Relaxed surfaces of La3Ag4Sn4 (Immm)

Miller indices refer to the conventional cell with roughly a = 4.8 Å, b = 7.5 Å, c = 15.8 Å. A slab's termination, or an adsorbate's site, needn't be the most stable one. Unless it was free, the lattice is the bulk crystal's, which may come from another functional.

A (121) slab (12 Ag, 9 La and 12 Sn atoms), relaxed in RPBE:
33
Lattice="9.1741 0 0 -3.5141 10.8732 0 0 0 23.1575" pbc="T T F"
Sn 6.15 1.692 7.906
Ag 2.112 9.866 8.094
Sn 1.793 3.141 8.262
La 0.91 6.337 8.555
La -0.008 0.088 8.698
Ag -0.92 3.399 8.724
Ag 6.715 7.285 8.799
Sn 3.964 7.876 8.775
La 4.671 4.473 9.047
Sn -0.508 9.243 9.245
Ag 3.619 1.265 9.347
Ag 6.584 2.293 10.804
Sn -1.635 5.251 10.773
Sn 2.968 6.557 11.23
La 2.247 9.958 11.268
La 1.265 3.61 11.579
Ag 0.209 7.356 11.578
Ag -1.194 10.737 11.58
Sn 8.736 0.663 11.928
La 5.943 8.135 11.89
Sn 4.164 1.969 12.385
Ag 5.119 4.928 12.353
Ag -1.089 5.955 13.811
Sn -0.477 8.85 13.912
La 7.032 2.748 14.111
Ag 3.45 3.821 14.434
Sn 4.225 10.218 14.383
Ag 1.475 10.808 14.359
La 2.538 7.132 14.459
La 1.619 0.883 14.603
Sn 0.736 4.079 14.896
Ag 6.077 8.227 15.064
Sn 5.553 5.528 15.251

A (121) slab with N added as an adsorbate (12 Ag, 9 La, 1 N and 12 Sn atoms), relaxed in RPBE with the first 18 atoms held:
34
Lattice="9.1741 0 0 -3.5141 10.8732 0 0 0 23.1575" pbc="T T F"
Sn 6.15 1.692 6.656
Ag 2.112 9.866 6.844
Sn 1.793 3.141 7.012
La 0.91 6.337 7.305
La -0.008 0.088 7.448
Ag -0.92 3.399 7.474
Ag 6.715 7.285 7.549
Sn 3.964 7.876 7.525
La 4.671 4.473 7.797
Sn -0.508 9.243 7.995
Ag 3.619 1.265 8.097
Sn -1.635 5.251 9.523
Ag 6.584 2.293 9.554
Sn 2.968 6.557 9.98
La 2.247 9.958 10.018
La 1.265 3.61 10.329
Ag 0.209 7.356 10.328
Ag -1.194 10.737 10.33
Sn 8.699 0.486 10.534
La 6.005 8.097 10.648
Sn 4.184 2.045 11.13
Ag 5.114 4.92 11.051
N 0.405 2.853 12.368
Sn -0.326 9.014 12.621
La 7.313 2.881 12.748
Ag -0.85 6.223 12.895
Ag 5.093 0.116 13.097
Sn 4.292 10.315 13.137
La 2.694 7.274 13.197
La 1.599 1.145 13.309
Ag 3.626 3.927 13.282
Sn 5.682 5.748 13.85
Ag 6.276 8.454 13.795
Sn 0.957 4.36 14.008
